Relaxed structures from a DFT study of CH3CH2CH3 adsorbed on Ni/Si-terminated NiSi(010) (axes b < a < c)

They can include metastable forms and reference structures, such as a clean host or a free molecule. Learned potentials proposed many of the starting structures, and made any amorphous part.

A slab (C3H8Ni40Si40), relaxed in rev-vdW-DF2 with the first 32 atoms held:
91
Lattice="11.2008 0 0 -5.6004 10.3126 0 0 0 25" pbc="T T F"
Ni 1.742 0.04 6
Ni 7.342 0.04 6
Si -0.473 0.931 6
Si 5.128 0.931 6
Ni 1.058 2.618 6
Ni 6.659 2.618 6
Si 3.273 3.509 6
Si 8.873 3.509 6
Ni 1.742 5.196 6
Ni 7.343 5.196 6
Si -0.473 6.087 6
Si 5.128 6.087 6
Ni 1.058 7.774 6
Ni 6.659 7.774 6
Si -2.328 8.666 6
Si 3.273 8.666 6
Si 2.328 1.647 7.682
Si 7.928 1.647 7.682
Ni -1.058 2.538 7.682
Ni 4.542 2.538 7.682
Si 0.473 4.225 7.682
Si 6.073 4.225 7.682
Ni -1.742 5.117 7.682
Ni 3.858 5.117 7.682
Si -3.273 6.803 7.682
Si 2.328 6.803 7.682
Ni -1.058 7.695 7.682
Ni 4.542 7.695 7.682
Si 0.473 9.382 7.682
Si 6.073 9.382 7.682
Ni -1.742 10.273 7.682
Ni 3.858 10.273 7.682
Si 5.142 0.94 9.346
Si 3.264 3.515 9.348
Si 8.864 3.518 9.349
Si -0.461 6.095 9.348
Si -2.339 8.672 9.349
Ni 1.743 0.048 9.363
Ni 7.349 0.048 9.357
Si -0.462 0.937 9.351
Ni 1.056 2.631 9.356
Ni 6.659 2.632 9.354
Ni 1.746 5.205 9.356
Ni 7.346 5.209 9.36
Si 5.137 6.101 9.35
Ni 1.06 7.787 9.356
Ni 6.657 7.788 9.357
Si 3.27 8.67 9.356
Si 7.935 1.645 11.043
Si 2.338 1.651 11.039
Ni -1.075 2.548 11.021
Ni 4.525 2.546 11.023
Si 0.463 4.223 11.039
Si 6.069 4.213 11.036
Ni -1.726 5.128 11.024
Ni 3.874 5.125 11.016
Si 2.328 6.796 11.046
Ni -1.075 7.702 11.015
Ni 4.523 7.699 11.045
Si 0.463 9.378 11.037
Ni -1.723 10.286 11.015
Ni 3.877 10.283 11.027
Si -3.267 6.809 11.052
Si 6.07 9.362 11.052
Ni 1.75 0.076 12.569
Ni 7.33 0.077 12.581
Si -0.383 0.924 12.647
Ni 1.066 2.659 12.582
Ni 6.66 2.652 12.586
Ni 1.734 5.227 12.585
Ni 7.345 5.223 12.576
Si 5.217 6.054 12.643
Ni 1.048 7.81 12.582
Ni 6.672 7.808 12.62
Si 5.198 0.917 12.664
Si 3.199 3.495 12.674
Si 8.796 3.486 12.671
Si -0.402 6.071 12.667
Si -2.386 8.654 12.67
Si 3.173 8.654 12.66
H 6.146 8.189 14.712
H 3.815 7.918 15.661
H 5.036 10.218 15.734
H 4.765 6.421 15.82
C 5.962 8.249 15.815
H -4.397 10.263 15.925
C 4.698 7.47 16.149
C 5.893 9.717 16.216
H 6.842 7.767 16.273
H 4.51 7.471 17.234
H 5.767 9.821 17.305

A slab (C3H8Ni40Si40), relaxed in rev-vdW-DF2 with the first 32 atoms held:
91
Lattice="11.2008 0 0 -5.6004 10.3126 0 0 0 25" pbc="T T F"
Ni 1.742 0.04 6
Ni 7.342 0.04 6
Si -0.473 0.931 6
Si 5.128 0.931 6
Ni 1.058 2.618 6
Ni 6.659 2.618 6
Si 3.273 3.509 6
Si 8.873 3.509 6
Ni 1.742 5.196 6
Ni 7.343 5.196 6
Si -0.473 6.087 6
Si 5.128 6.087 6
Ni 1.058 7.774 6
Ni 6.659 7.774 6
Si -2.328 8.666 6
Si 3.273 8.666 6
Si 2.328 1.647 7.682
Si 7.928 1.647 7.682
Ni -1.058 2.538 7.682
Ni 4.542 2.538 7.682
Si 0.473 4.225 7.682
Si 6.073 4.225 7.682
Ni -1.742 5.117 7.682
Ni 3.858 5.117 7.682
Si -3.273 6.803 7.682
Si 2.328 6.803 7.682
Ni -1.058 7.695 7.682
Ni 4.542 7.695 7.682
Si 0.473 9.382 7.682
Si 6.073 9.382 7.682
Ni -1.742 10.273 7.682
Ni 3.858 10.273 7.682
Si -0.457 0.938 9.347
Si 8.861 3.517 9.346
Si -0.458 6.093 9.346
Si -2.335 8.678 9.35
Si 3.264 8.67 9.35
Ni 1.747 0.05 9.357
Ni 7.345 0.049 9.354
Si 5.136 0.938 9.354
Ni 1.061 2.631 9.361
Ni 6.656 2.631 9.357
Si 3.268 3.515 9.353
Ni 1.749 5.205 9.356
Ni 7.345 5.206 9.356
Si 5.138 6.097 9.351
Ni 1.06 7.787 9.356
Ni 6.659 7.79 9.361
Si 7.934 1.643 11.04
Ni -1.077 2.548 11.013
Ni 4.525 2.545 11.03
Si 0.462 4.226 11.036
Si 6.066 4.219 11.043
Ni -1.723 5.126 11.021
Ni 3.877 5.127 11.028
Si -3.264 6.795 11.038
Si 2.335 6.8 11.045
Ni -1.07 7.701 11.01
Ni 4.526 7.703 11.028
Si 0.471 9.377 11.042
Si 6.067 9.382 11.049
Ni -1.721 10.281 11.038
Ni 3.873 10.282 11.012
Si 2.333 1.633 11.052
Ni 1.733 0.07 12.608
Ni 7.346 0.073 12.585
Ni 1.049 2.656 12.571
Ni 6.668 2.654 12.585
Ni 1.732 5.231 12.582
Ni 7.344 5.227 12.582
Ni 1.06 7.81 12.585
Ni 6.664 7.804 12.578
Si -0.415 0.922 12.654
Si 5.216 0.917 12.668
Si 3.184 3.494 12.664
Si 8.8 3.49 12.667
Si -0.401 6.076 12.666
Si 5.21 6.069 12.664
Si -2.403 8.632 12.654
Si 3.196 8.648 12.672
H 2.132 0.392 14.715
H 5.54 9.958 15.727
C 1.981 0.393 15.824
H 0.696 2.148 15.795
H -4.431 8.676 15.815
H 2.423 2.527 15.986
H 2.956 0.086 16.239
C -4.693 9.683 16.177
C 1.635 1.81 16.263
H -4.836 9.625 17.267
H 1.499 1.86 17.355

A slab (C3H8Ni40Si40), relaxed in rev-vdW-DF2 with the first 32 atoms held:
91
Lattice="11.2008 0 0 -5.6004 10.3126 0 0 0 25" pbc="T T F"
Ni 1.742 0.04 6
Ni 7.342 0.04 6
Si -0.473 0.931 6
Si 5.128 0.931 6
Ni 1.058 2.618 6
Ni 6.659 2.618 6
Si 3.273 3.509 6
Si 8.873 3.509 6
Ni 1.742 5.196 6
Ni 7.343 5.196 6
Si -0.473 6.087 6
Si 5.128 6.087 6
Ni 1.058 7.774 6
Ni 6.659 7.774 6
Si -2.328 8.666 6
Si 3.273 8.666 6
Si 2.328 1.647 7.682
Si 7.928 1.647 7.682
Ni -1.058 2.538 7.682
Ni 4.542 2.538 7.682
Si 0.473 4.225 7.682
Si 6.073 4.225 7.682
Ni -1.742 5.117 7.682
Ni 3.858 5.117 7.682
Si -3.273 6.803 7.682
Si 2.328 6.803 7.682
Ni -1.058 7.695 7.682
Ni 4.542 7.695 7.682
Si 0.473 9.382 7.682
Si 6.073 9.382 7.682
Ni -1.742 10.273 7.682
Ni 3.858 10.273 7.682
Si 5.141 0.936 9.347
Si 3.26 3.517 9.348
Si 5.142 6.098 9.346
Si -2.336 8.674 9.35
Si 3.265 8.672 9.349
Ni 7.347 0.049 9.355
Ni 1.745 0.051 9.359
Si -0.463 0.943 9.35
Ni 1.056 2.631 9.357
Ni 6.661 2.631 9.355
Si 8.871 3.516 9.356
Ni 1.743 5.205 9.363
Ni 7.349 5.205 9.358
Si -0.463 6.093 9.353
Ni 1.056 7.787 9.356
Ni 6.66 7.789 9.356
Si 2.332 1.647 11.049
Si 7.928 1.638 11.044
Ni -1.075 2.542 11.043
Ni 4.527 2.543 11.008
Si 6.062 4.222 11.035
Ni -1.722 5.127 11.034
Ni 3.877 5.131 11.014
Si -3.265 6.8 11.044
Si 2.338 6.808 11.038
Ni -1.074 7.704 11.024
Ni 4.525 7.704 11.024
Si 0.465 9.379 11.04
Si 6.068 9.375 11.039
Ni -1.725 10.283 11.023
Ni 3.876 10.282 11.019
Si 0.47 4.207 11.053
Ni 1.742 0.069 12.581
Ni 7.334 0.072 12.587
Ni 1.075 2.649 12.616
Ni 6.646 2.652 12.58
Ni 1.753 5.233 12.57
Ni 7.329 5.231 12.579
Ni 1.068 7.816 12.583
Ni 6.66 7.809 12.584
Si -0.391 0.904 12.66
Si 5.196 0.913 12.668
Si 3.218 3.494 12.659
Si 8.771 3.491 12.656
Si -0.381 6.082 12.652
Si 5.199 6.073 12.663
Si -2.407 8.644 12.67
Si 3.2 8.653 12.674
H 0.743 3.018 14.773
H -0.944 4.728 15.559
H 1.618 5.227 15.605
H -1.513 3.067 15.854
C 0.662 3.289 15.855
H 2.755 3.907 15.967
C -0.745 3.805 16.129
C 1.75 4.3 16.188
H 0.835 2.344 16.397
H -0.875 4.045 17.197
H 1.721 4.572 17.255

A slab (C3H8Ni40Si40), relaxed in rev-vdW-DF2 with the first 32 atoms held:
91
Lattice="11.2008 0 0 -5.6004 10.3126 0 0 0 25" pbc="T T F"
Ni 1.742 0.04 6
Ni 7.342 0.04 6
Si -0.473 0.931 6
Si 5.128 0.931 6
Ni 1.058 2.618 6
Ni 6.659 2.618 6
Si 3.273 3.509 6
Si 8.873 3.509 6
Ni 1.742 5.196 6
Ni 7.343 5.196 6
Si -0.473 6.087 6
Si 5.128 6.087 6
Ni 1.058 7.774 6
Ni 6.659 7.774 6
Si -2.328 8.666 6
Si 3.273 8.666 6
Si 2.328 1.647 7.682
Si 7.928 1.647 7.682
Ni -1.058 2.538 7.682
Ni 4.542 2.538 7.682
Si 0.473 4.225 7.682
Si 6.073 4.225 7.682
Ni -1.742 5.117 7.682
Ni 3.858 5.117 7.682
Si -3.273 6.803 7.682
Si 2.328 6.803 7.682
Ni -1.058 7.695 7.682
Ni 4.542 7.695 7.682
Si 0.473 9.382 7.682
Si 6.073 9.382 7.682
Ni -1.742 10.273 7.682
Ni 3.858 10.273 7.682
Si -0.46 0.937 9.348
Si 5.139 0.944 9.35
Si 8.862 3.516 9.349
Si -0.457 6.097 9.345
Si -2.337 8.671 9.348
Ni 1.745 0.049 9.357
Ni 7.346 0.051 9.361
Ni 1.06 2.631 9.355
Ni 6.658 2.632 9.357
Si 3.269 3.515 9.354
Ni 1.749 5.205 9.356
Ni 7.344 5.205 9.361
Si 5.138 6.094 9.351
Ni 1.059 7.788 9.356
Ni 6.656 7.787 9.356
Si 3.266 8.674 9.351
Si 2.329 1.643 11.045
Ni -1.072 2.545 11.013
Ni 4.523 2.544 11.039
Si 0.467 4.22 11.038
Si 6.067 4.211 11.049
Ni -1.722 5.13 11.014
Ni 3.877 5.126 11.027
Si -3.264 6.805 11.039
Si 2.335 6.799 11.045
Ni -1.076 7.701 11.024
Ni 4.525 7.702 11.026
Si 0.465 9.371 11.036
Si 6.065 9.377 11.042
Ni -1.728 10.281 11.013
Ni 3.875 10.284 11.027
Si 7.934 1.649 11.052
Ni 1.738 0.072 12.584
Ni 7.338 0.067 12.577
Si 5.206 0.901 12.649
Ni 1.054 2.654 12.586
Ni 6.667 2.652 12.609
Ni 1.733 5.23 12.584
Ni 7.349 5.232 12.571
Ni 1.058 7.808 12.584
Ni 6.665 7.811 12.583
Si -0.398 0.917 12.666
Si 3.185 3.493 12.673
Si 8.814 3.498 12.659
Si -0.399 6.071 12.662
Si 5.211 6.075 12.66
Si -2.403 8.65 12.671
Si 3.193 8.644 12.67
H 6.287 2.952 14.716
H 8.5 2.266 15.729
H 7.304 0.952 15.817
C 6.439 2.958 15.825
H 7.677 4.747 15.794
H 5.941 5.08 15.985
C 7.539 1.965 16.179
H 5.473 2.626 16.241
C 6.747 4.385 16.263
H 7.685 1.911 17.269
H 6.883 4.439 17.355

A slab (C3H8Ni40Si40), relaxed in rev-vdW-DF2 with the first 32 atoms held:
91
Lattice="11.2008 0 0 -5.6004 10.3126 0 0 0 25" pbc="T T F"
Ni 1.742 0.04 6
Ni 7.342 0.04 6
Si -0.473 0.931 6
Si 5.128 0.931 6
Ni 1.058 2.618 6
Ni 6.659 2.618 6
Si 3.273 3.509 6
Si 8.873 3.509 6
Ni 1.742 5.196 6
Ni 7.343 5.196 6
Si -0.473 6.087 6
Si 5.128 6.087 6
Ni 1.058 7.774 6
Ni 6.659 7.774 6
Si -2.328 8.666 6
Si 3.273 8.666 6
Si 2.328 1.647 7.682
Si 7.928 1.647 7.682
Ni -1.058 2.538 7.682
Ni 4.542 2.538 7.682
Si 0.473 4.225 7.682
Si 6.073 4.225 7.682
Ni -1.742 5.117 7.682
Ni 3.858 5.117 7.682
Si -3.273 6.803 7.682
Si 2.328 6.803 7.682
Ni -1.058 7.695 7.682
Ni 4.542 7.695 7.682
Si 0.473 9.382 7.682
Si 6.073 9.382 7.682
Ni -1.742 10.273 7.682
Ni 3.858 10.273 7.682
Si 5.14 0.938 9.348
Si 3.261 3.516 9.348
Si 5.143 6.097 9.345
Si 3.264 8.671 9.348
Ni 7.346 0.049 9.356
Ni 1.745 0.052 9.36
Si -0.463 0.945 9.351
Ni 1.056 2.632 9.357
Ni 6.661 2.631 9.356
Si 8.871 3.514 9.356
Ni 1.743 5.204 9.363
Ni 7.349 5.205 9.357
Si -0.462 6.094 9.351
Ni 1.056 7.787 9.356
Ni 6.659 7.788 9.355
Si -2.336 8.674 9.35
Si 7.928 1.64 11.046
Ni -1.076 2.543 11.046
Ni 4.527 2.546 11.012
Si 6.064 4.222 11.036
Ni -1.723 5.127 11.027
Ni 3.878 5.13 11.013
Si -3.265 6.8 11.043
Si 2.337 6.807 11.039
Ni -1.075 7.702 11.023
Ni 4.524 7.702 11.024
Si 0.464 9.378 11.04
Si 6.067 9.37 11.036
Ni -1.725 10.284 11.024
Ni 3.873 10.281 11.015
Si 2.333 1.652 11.052
Si 0.47 4.206 11.053
Ni 1.744 0.067 12.576
Ni 7.335 0.071 12.585
Si -0.387 0.898 12.648
Ni 1.074 2.65 12.621
Ni 6.649 2.654 12.582
Ni 1.752 5.232 12.57
Ni 7.33 5.233 12.581
Ni 1.065 7.814 12.583
Ni 6.66 7.808 12.585
Si 5.199 0.915 12.666
Si 3.218 3.498 12.667
Si 8.775 3.497 12.661
Si -0.385 6.078 12.653
Si 5.198 6.073 12.664
Si -2.405 8.642 12.67
Si 3.198 8.651 12.673
H 0.606 3.027 14.683
H 10.125 1.553 15.795
C 0.497 3.07 15.797
H -1.674 3.229 15.754
H 0.03 5.196 15.843
H 1.77 4.84 15.922
H 1.268 2.384 16.183
C -0.893 2.572 16.171
C 0.777 4.497 16.252
H -1.023 2.556 17.265
H 0.74 4.573 17.35
